Relaxed structures from a DFT study of a free-standing (001) film of 8 cation layers cut from polar orthorhombic (Pca21) HfO2; polar axis c, with 2 H2O taken up on each face and 1 × (H⁺ taken off on the positive face and H⁺ added on the negative face) per 26 Å² cell

They can include metastable forms, forms that only their symmetry keeps from distorting, and reference structures, such as a clean host or a free molecule. Many lattices were held, and may come from another functional. Learned potentials proposed many of the starting structures, and made any amorphous part.

A film (8 H, 16 Hf and 36 O atoms), relaxed in r2SCAN+rVV10:
60
Lattice="5.0147 0 0 0 5.2247 0 0 0 36.3" pbc="T T F"
H 2.382 1.232 7.013
O 2.139 1.405 7.927
O 2.848 3.995 7.945
H 3.576 4.659 7.962
H 1.007 2.566 8.159
O 0.419 3.226 8.609
O 4.611 0.65 8.746
Hf 3.631 2.368 9.205
Hf 1.345 5.021 9.19
O 2.254 1.238 10.417
O 2.706 3.831 10.461
O 4.578 1.963 11.134
O 0.393 4.545 11.094
Hf 3.668 0.155 11.695
Hf 1.326 2.774 11.727
O 2.285 1.344 12.957
O 2.722 3.966 12.972
O 4.624 0.643 13.579
O 0.391 3.259 13.601
Hf 3.665 2.415 14.21
Hf 1.344 5.034 14.22
O 2.295 1.223 15.478
O 2.724 3.833 15.484
O 4.633 1.921 16.083
O 0.386 4.538 16.094
Hf 3.67 0.155 16.728
Hf 1.344 2.768 16.727
O 2.293 1.356 17.997
O 2.72 3.969 17.999
O 4.634 0.656 18.595
O 0.379 3.267 18.594
Hf 3.67 2.42 19.241
Hf 1.342 5.032 19.241
O 2.293 1.215 20.517
O 2.718 3.828 20.515
O 4.638 1.915 21.1
O 0.373 4.526 21.101
Hf 3.668 0.153 21.755
Hf 1.344 2.765 21.754
O 2.299 1.367 23.049
O 2.711 3.98 23.042
O 4.644 0.667 23.593
O 0.367 3.274 23.59
Hf 3.686 2.422 24.276
Hf 1.323 5.034 24.274
O 2.262 1.214 25.596
O 2.722 3.817 25.57
O 0.279 4.444 26.043
O 4.669 1.853 26.087
Hf 3.654 0.16 26.8
Hf 1.337 2.795 26.76
O 2.257 4.34 28.009
O 2.695 1.746 28.072
H 4.156 2.559 28.416
H 1.538 4.907 28.355
O 4.894 0.172 28.546
O 0.053 2.904 28.598
H 4.951 3.893 28.801
H 2.33 1.594 28.948
H 4.626 0.717 29.287

A film (8 H, 16 Hf and 36 O atoms), relaxed in r2SCAN+rVV10:
60
Lattice="5.0147 0 0 0 5.2247 0 0 0 35.9" pbc="T T F"
H 2.386 1.242 6.993
O 2.143 1.415 7.906
O 2.852 4.005 7.927
H 3.58 4.67 7.944
H 1.01 2.577 8.139
O 0.422 3.236 8.59
O 4.614 0.66 8.726
Hf 3.634 2.379 9.185
Hf 1.349 5.032 9.17
O 2.257 1.249 10.398
O 2.71 3.841 10.442
O 4.583 1.973 11.114
O 0.397 4.555 11.074
Hf 3.672 0.166 11.676
Hf 1.33 2.785 11.709
O 2.29 1.355 12.94
O 2.726 3.977 12.955
O 4.63 0.655 13.56
O 0.394 3.272 13.582
Hf 3.67 2.427 14.195
Hf 1.348 5.045 14.204
O 2.3 1.234 15.464
O 2.728 3.844 15.469
O 4.64 1.931 16.067
O 0.388 4.548 16.078
Hf 3.675 0.168 16.716
Hf 1.349 2.78 16.715
O 2.3 1.369 17.984
O 2.725 3.981 17.987
O 4.641 0.671 18.585
O 0.383 3.282 18.583
Hf 3.674 2.434 19.232
Hf 1.348 5.046 19.232
O 2.299 1.232 20.504
O 2.723 3.844 20.505
O 4.642 1.932 21.1
O 0.379 4.541 21.096
Hf 3.673 0.168 21.748
Hf 1.351 2.781 21.749
O 2.302 1.374 23.028
O 2.72 3.99 23.028
O 4.647 0.675 23.604
O 0.383 3.292 23.608
Hf 3.688 2.437 24.265
Hf 1.341 5.05 24.275
O 2.285 1.252 25.55
O 2.743 3.856 25.551
O 4.674 1.899 26.086
O 0.364 4.503 26.132
Hf 3.674 0.194 26.789
Hf 1.376 2.783 26.753
O 2.291 1.349 28.034
O 2.692 3.958 28.042
H 0.62 0.298 28.512
O 4.69 0.487 28.605
O 0.258 2.924 28.688
H 4.481 3.494 28.676
H 4.935 1.945 28.775
H 2.594 1.643 28.896
H 2.391 4.245 28.907
